Relaxed surfaces of Co2NiB2 (Cmmm)

Miller indices refer to the conventional cell with roughly a = 3.0 Å, b = 10.1 Å, c = 2.8 Å. A slab's termination, or an adsorbate's site, needn't be the most stable one. Unless it was free, the lattice is the bulk crystal's, which may come from another functional.

A (111) slab (12 B, 12 Co and 6 Ni atoms, net moment 12.4 μB), relaxed in r2SCAN:
30
Lattice="4.0735 0 0 -1.1555 5.208 0 0 0 24.7078" pbc="T T F"
B 3.275 2.82 7.075
Co 1.24 3.374 7.215
Ni -0.801 4.77 7.542
B 0.362 1.598 7.571
Co 2.41 1.104 7.708
B 1.473 2.4 8.946
Co -0.545 2.945 9.151
Ni 1.448 4.42 9.381
Co 0.553 0.695 9.672
B 2.601 1.205 9.753
B -0.333 2.029 10.983
Co 1.702 2.553 11.056
Ni -0.324 4.032 11.391
Co 2.854 0.301 11.645
B 0.821 0.818 11.76
B 1.98 1.653 12.948
Co -0.053 2.169 13.063
Ni 1.969 3.647 13.317
B 3.134 0.441 13.725
Co -0.057 5.126 13.652
B 0.2 1.265 14.955
Co 2.248 1.775 15.036
Ni 0.198 3.259 15.327
Co 2.19 4.734 15.556
B 1.328 0.071 15.761
Co 0.391 1.367 17
B 2.439 0.872 17.137
Ni 2.447 2.909 17.166
Co 0.405 4.305 17.492
B 2.444 4.858 17.632

A (101) slab (22 B, 22 Co and 11 Ni atoms, net moment 22.4 μB), relaxed in r2SCAN:
55
Lattice="4.0735 0 0 0 10.2186 0 0 0 24.111" pbc="T T F"
Co 2.224 1.447 7.103
B 0.185 2.009 7.072
B 0.185 8.209 7.072
Co 2.224 8.772 7.103
Ni 0.189 0 7.185
B 3.106 3.117 7.804
B 3.106 7.102 7.804
Co 1.061 3.56 8.028
Co 1.061 6.659 8.028
Ni 3.108 5.109 8.137
B 1.996 2.058 8.993
B 1.996 8.161 8.993
Ni 1.996 0 9.063
Co 4.012 1.489 9.096
Co 4.012 8.729 9.096
B 0.863 3.086 10.014
Co 2.914 3.605 10.034
Ni 0.882 5.109 9.992
Co 2.914 6.614 10.034
B 0.863 7.133 10.014
Co 1.767 1.525 11.033
Co 1.767 8.693 11.033
Ni 3.789 0 11.104
B 3.804 2.047 11.069
B 3.804 8.171 11.069
B 2.644 3.089 12.055
Co 0.607 3.631 12.055
Ni 2.644 5.109 12.055
Co 0.607 6.587 12.055
B 2.644 7.129 12.055
Ni 1.499 0 13.007
B 1.483 2.047 13.042
B 1.483 8.171 13.042
Co 3.521 1.525 13.077
Co 3.521 8.693 13.077
B 0.351 3.086 14.097
Co 2.374 3.605 14.077
Ni 0.332 5.109 14.119
Co 2.374 6.614 14.077
B 0.351 7.133 14.097
Ni 3.291 0 15.048
Co 1.275 1.489 15.015
Co 1.275 8.729 15.015
B 3.291 2.058 15.118
B 3.291 8.161 15.118
Ni 2.179 5.109 15.974
Co 0.153 3.56 16.083
Co 0.153 6.659 16.083
B 2.181 3.117 16.307
B 2.181 7.102 16.307
Ni 1.025 0 16.926
Co 3.063 1.447 17.008
B 1.029 2.009 17.039
B 1.029 8.209 17.039
Co 3.063 8.772 17.008
